Relaxed structures from a DFT study of the reaction N-SiH(NMe2)2* + NH2 → N-Si(NMe2)2* + NH3 (hydrogen abstraction by a radical; following N-H* + SiH(NMe2)3 → N-SiH(NMe2)2* + HNMe2; the grafted Si is bonded to one NH of the surface) on β-Si3N4(0001) with 6.0 NH2 and 6.0 NH per nm²

They can include metastable forms, forms that only their symmetry keeps from distorting, and reference structures, such as a clean host or a free molecule. Many lattices were held, and may come from another functional. Learned potentials proposed many of the starting structures, and made any amorphous part.

A slab (4 C, 56 H, 71 N and 46 Si atoms, net moment 1 μB), relaxed in r2SCAN+rVV10 with the first 60 atoms held:
177
Lattice="13.1581 0 0 -6.5791 11.3953 0 0 0 25" pbc="T T F"
H 10.907 0.976 6
H 6.859 1.361 6
H 1.971 1.461 6
H 4.328 4.775 6
H 0.28 5.159 6
H 8.55 5.26 6
H -2.251 8.573 6
H 6.859 8.958 6
H 1.971 9.058 6
H 4.546 1.866 6.36
H -0.657 2.727 6.36
H 9.268 3.005 6.359
H -2.033 5.664 6.36
H 5.922 6.525 6.36
H 2.69 6.803 6.359
H 4.546 9.463 6.36
H -0.657 10.323 6.36
H -3.89 10.602 6.359
N 8.772 0 7.197
Si 10.487 0.212 7.197
Si 7.731 1.378 7.197
Si 1.52 2.207 7.197
N -0.203 2.392 7.197
N 4.609 2.426 7.197
N 8.752 2.779 7.197
N 2.193 3.798 7.197
Si 3.908 4.011 7.197
Si 1.152 5.177 7.197
Si 8.099 6.006 7.197
N -1.97 6.225 7.197
N 6.376 6.19 7.197
N 2.173 6.577 7.197
N -4.386 7.597 7.197
Si -2.672 7.809 7.197
Si 7.731 8.975 7.197
Si 1.52 9.804 7.197
N -0.203 9.989 7.197
N 4.609 10.023 7.197
N -4.406 10.375 7.197
N 4.386 0 8.649
N 10.985 1.02 8.649
N 1.97 1.372 8.649
N 6.782 1.406 8.649
Si 5.059 1.591 8.649
Si -1.152 2.42 8.649
Si 9.251 3.586 8.649
N -2.193 3.798 8.649
N 4.406 4.818 8.649
N 0.203 5.205 8.649
N 8.549 5.171 8.649
Si -1.52 5.39 8.649
Si 5.427 6.218 8.649
Si 2.672 7.384 8.649
N 4.386 7.597 8.649
N -2.173 8.617 8.649
N 1.97 8.969 8.649
N 6.782 9.003 8.649
Si 5.059 9.188 8.649
Si -1.152 10.017 8.649
Si -3.908 11.183 8.649
Si 10.492 0.2 10.102
Si 7.739 1.389 10.101
Si 1.504 2.208 10.102
N -0.22 2.392 10.096
N 4.616 2.414 10.094
N 8.761 2.791 10.094
N 2.193 3.798 10.132
Si 3.914 3.998 10.101
Si 1.159 5.188 10.102
Si 8.086 6.006 10.102
N -1.961 6.211 10.095
N 6.361 6.189 10.094
N 2.183 6.589 10.094
N -4.387 7.597 10.13
Si -2.665 7.797 10.101
Si 7.738 8.988 10.101
Si 1.505 9.802 10.104
N -0.219 9.989 10.094
N 4.617 10.009 10.096
N -4.401 10.39 10.094
N 2.193 11.393 10.13
N 4.382 0.002 11.639
N 10.991 1 11.557
N 1.949 1.377 11.556
N 6.793 1.421 11.552
Si 5.076 1.586 11.554
Si -1.164 2.406 11.559
Si 9.247 3.6 11.555
N -2.192 3.798 11.648
N 4.412 4.799 11.556
N 0.217 5.221 11.557
N 8.534 5.175 11.554
Si -1.504 5.385 11.557
Si 5.419 6.204 11.556
Si 2.671 7.399 11.553
N -2.17 8.601 11.552
N 1.946 8.966 11.561
N 6.795 9.018 11.556
Si 5.076 9.184 11.556
Si -1.168 10.008 11.553
Si -3.914 11.2 11.554
N 4.389 7.595 11.651
N -0.159 2.417 12.941
N 4.569 2.448 12.939
N 8.752 2.725 12.935
N 6.426 6.218 12.937
N -2.011 6.254 12.938
N 2.198 6.508 12.94
N -0.168 10.024 12.931
N 4.557 10.048 12.937
N -4.402 10.324 12.937
Si 10.469 0.228 13.021
Si 7.719 1.364 13.016
Si 1.535 2.205 13.021
Si 3.9 4.015 13.016
Si 1.146 5.155 13.018
Si 8.122 6.007 13.018
Si -2.676 7.826 13.018
Si 7.729 8.96 13.014
Si 1.522 9.811 13.021
N 2.195 3.794 13.183
N -4.382 7.598 13.179
N 2.186 11.394 13.165
H 4.163 1.814 13.628
H 9.507 2.675 13.621
H -0.505 3.087 13.63
H -2.426 5.623 13.624
H 2.991 6.392 13.577
H 6.093 6.905 13.615
H 4.15 9.418 13.626
H -3.639 10.275 13.614
H -0.521 10.674 13.634
H 1.871 7.926 14.262
N 10.893 1.121 14.435
N 6.738 1.29 14.433
N 2.1 1.373 14.426
N 4.337 4.932 14.416
N 0.148 5.099 14.426
N 8.685 5.176 14.423
N -2.251 8.728 14.428
N 1.998 8.932 14.428
N 6.725 8.89 14.42
H 5.318 5.14 14.547
H 1.791 0.419 14.555
H 11.872 1.317 14.595
H 6.094 2.049 14.609
H 8.381 4.221 14.558
H -0.512 5.854 14.559
H -1.274 8.899 14.635
H 6.066 9.645 14.558
H 10.43 0.796 15.276
H 7.259 1.03 15.262
H 2.03 1.905 15.284
H 3.903 4.619 15.276
H 0.647 4.891 15.282
H 8.635 5.709 15.281
H -2.75 8.434 15.257
H 7.217 8.67 15.276
H 4.163 7.959 15.418
Si 1.775 9.425 16.06
C 4.147 7.982 16.508
H -1.179 7.548 16.774
N 0.216 9.138 16.761
H -1.688 10.057 16.798
H 4.322 6.958 16.868
H 0.526 7.067 16.855
H 4.991 8.6 16.855
H -0.311 11.16 16.884
N 2.878 8.478 16.997
C -0.196 7.816 17.19
C -0.677 10.184 17.21
H -0.273 7.745 18.288
H -0.764 10.2 18.309
C 2.811 8.489 18.445
H 2.874 7.467 18.845
H 1.871 8.931 18.779
H 3.638 9.067 18.885
